Relaxed structures: P-3m1 Nd2O2S(01-11) on Fd-3m Ge(100)

2 cells of Nd2O2S(01-11) on 4 of Ge(100), with [2-1-10] along [011]; the film is strained by +5.0% and +1.1% in the plane and −1.9% along its normal. The learned potential PET-MAD placed the film on the substrate, for up to three pairs of terminations. DFT then relaxed up to 6 Å on each side of the interface, with the rest of the substrate held and the rest of the film rigid, and the same atoms of each slab alone.

The interface (64 Ge, 8 H, 24 Nd, 24 O and 12 S atoms), relaxed in r2SCAN+rVV10:
132
Lattice="4.0008 0 0 0 16.0032 0 0 0 53.76" pbc="T T F"
H 1.194 2.016 6.645
H 1.194 6.016 6.645
H 1.194 10.017 6.645
H 1.194 14.018 6.645
H 2.812 2.007 6.65
H 2.812 6.008 6.65
H 2.812 10.009 6.65
H 2.812 14.01 6.65
Ge 0.005 2.009 7.59
Ge 0.005 6.01 7.59
Ge 0.005 10.011 7.59
Ge 0.005 14.011 7.59
Ge 0.003 0.008 8.967
Ge 0.003 4.009 8.967
Ge 0.003 8.01 8.967
Ge 0.003 12.011 8.967
Ge 2.004 0.005 10.376
Ge 2.004 4.005 10.376
Ge 2.004 8.006 10.376
Ge 2.004 12.007 10.376
Ge 2.001 2.005 11.797
Ge 2.001 6.005 11.797
Ge 2.001 10.006 11.797
Ge 2.001 14.007 11.797
Ge 0 2 13.214
Ge 0 6.001 13.214
Ge 0 10.002 13.214
Ge 0 14.003 13.214
Ge 0 0 14.628
Ge 0 4.001 14.628
Ge 0 8.002 14.628
Ge 0 12.002 14.628
Ge 2 0 16.043
Ge 2 4.001 16.043
Ge 2 8.002 16.043
Ge 2 12.002 16.043
Ge 2 2 17.457
Ge 2 6.001 17.457
Ge 2 10.002 17.457
Ge 2 14.003 17.457
Ge 0 2 18.872
Ge 0 6.001 18.872
Ge 0 10.002 18.872
Ge 0 14.003 18.872
Ge 0 0 20.286
Ge 0 4.001 20.286
Ge 0 8.002 20.286
Ge 0 12.002 20.286
Ge 2 0 21.701
Ge 2 4.001 21.701
Ge 2 8.002 21.701
Ge 2 12.002 21.701
Ge 2 2 23.115
Ge 2 6.001 23.115
Ge 2 10.002 23.115
Ge 2 14.003 23.115
Ge 3.976 2.019 24.548
Ge 3.993 5.986 24.529
Ge 0.024 10.02 24.548
Ge 0.007 13.987 24.529
Ge 0.173 7.988 25.91
Ge 3.828 15.991 25.91
Ge 3.852 4.018 26.005
Ge 0.146 12.019 26.005
Ge 1.797 0.005 27.331
Ge 2.204 8.006 27.331
Ge 1.815 4.072 27.462
Ge 2.182 12.073 27.462
Ge 2.387 1.991 28.686
Ge 1.609 9.991 28.684
Ge 1.429 6.138 28.807
Ge 2.567 14.138 28.808
O 1.24 1.44 30.321
O 2.752 9.442 30.322
Nd 3.273 0.344 30.934
Nd 0.718 8.346 30.933
S 2.83 5.971 31.024
S 1.163 13.973 31.024
Nd 1.037 3.63 31.204
Nd 2.954 11.632 31.205
O 3.114 2.591 31.993
O 0.877 10.594 31.993
O 0.898 7.861 33.231
O 3.091 15.862 33.232
Nd 2.908 6.767 33.922
Nd 1.081 14.769 33.922
S 0.997 4.411 34.039
S 2.993 12.412 34.039
Nd 3.053 2.073 34.236
Nd 0.937 10.074 34.236
O 1.057 0.985 34.935
O 2.933 8.987 34.935
O 2.992 6.288 36.214
O 0.992 14.289 36.214
Nd 0.993 5.139 36.935
Nd 2.993 13.14 36.935
S 2.994 2.839 37.07
S 0.994 10.84 37.07
Nd 0.997 0.534 37.209
Nd 2.997 8.536 37.209
O 0.996 7.387 37.934
O 2.996 15.389 37.934
O 0.992 4.67 39.218
O 2.992 12.672 39.218
Nd 2.993 3.521 39.938
Nd 0.993 11.523 39.938
S 0.994 1.221 40.074
S 2.994 9.223 40.074
Nd 0.997 6.918 40.212
Nd 2.997 14.919 40.212
O 2.996 5.769 40.938
O 0.996 13.771 40.938
O 2.994 3.106 42.274
O 0.994 11.108 42.274
Nd 0.992 1.987 42.978
Nd 2.992 9.989 42.978
S 0.993 7.65 43.159
S 2.993 15.651 43.159
Nd 2.995 5.316 43.343
Nd 0.995 13.318 43.343
O 0.996 4.18 44.086
O 2.997 12.182 44.086
O 0.994 1.469 45.255
O 2.995 9.471 45.255
Nd 2.991 0.416 46.011
Nd 0.991 8.418 46.011
S 2.994 6.105 46.332
S 0.993 14.107 46.332
Nd 0.995 3.668 46.405
Nd 2.996 11.669 46.405
O 2.997 2.566 46.934
O 0.996 10.568 46.934

The strained slab of P-3m1 Nd2O2S(01-11) alone (24 Nd, 24 O and 12 S atoms), relaxed in r2SCAN+rVV10:
60
Lattice="4.0008 0 0 0 16.0032 0 0 0 30.24" pbc="T T F"
O 0.986 1.543 6.943
O 2.986 9.545 6.943
Nd 2.986 0.49 7.472
S 2.986 5.995 7.519
Nd 0.986 8.492 7.472
S 0.986 13.997 7.519
Nd 0.986 3.699 7.865
Nd 2.986 11.701 7.865
O 2.986 2.656 8.568
O 0.986 10.657 8.568
O 0.986 7.916 9.727
O 2.986 15.917 9.727
Nd 2.986 6.8 10.416
Nd 0.986 14.801 10.416
S 0.986 4.441 10.623
S 2.986 12.443 10.623
Nd 2.987 2.099 10.801
Nd 0.986 10.1 10.801
O 0.987 1.011 11.473
O 2.987 9.012 11.473
O 2.984 6.322 12.76
O 0.984 14.324 12.76
Nd 0.985 5.173 13.48
Nd 2.985 13.175 13.48
S 2.986 2.873 13.616
S 0.986 10.875 13.616
Nd 0.989 0.569 13.754
Nd 2.989 8.57 13.754
O 0.988 7.422 14.48
O 2.988 15.424 14.48
O 0.984 4.705 15.763
O 2.984 12.706 15.763
Nd 2.985 3.556 16.484
Nd 0.985 11.557 16.484
S 0.986 1.256 16.62
S 2.986 9.257 16.62
Nd 0.989 6.953 16.758
Nd 2.989 14.954 16.758
O 2.988 5.804 17.483
O 0.988 13.806 17.483
O 2.986 3.141 18.819
O 0.986 11.142 18.819
Nd 0.984 2.022 19.524
Nd 2.984 10.024 19.524
S 0.985 7.684 19.705
S 2.985 15.686 19.705
Nd 2.987 5.351 19.888
Nd 0.987 13.353 19.888
O 0.988 4.215 20.632
O 2.989 12.216 20.632
O 0.986 1.504 21.801
O 2.987 9.505 21.801
Nd 2.983 0.451 22.557
Nd 0.983 8.453 22.557
S 2.986 6.14 22.878
S 0.985 14.142 22.878
Nd 0.987 3.703 22.951
Nd 2.988 11.704 22.951
O 2.989 2.601 23.48
O 0.988 10.602 23.48
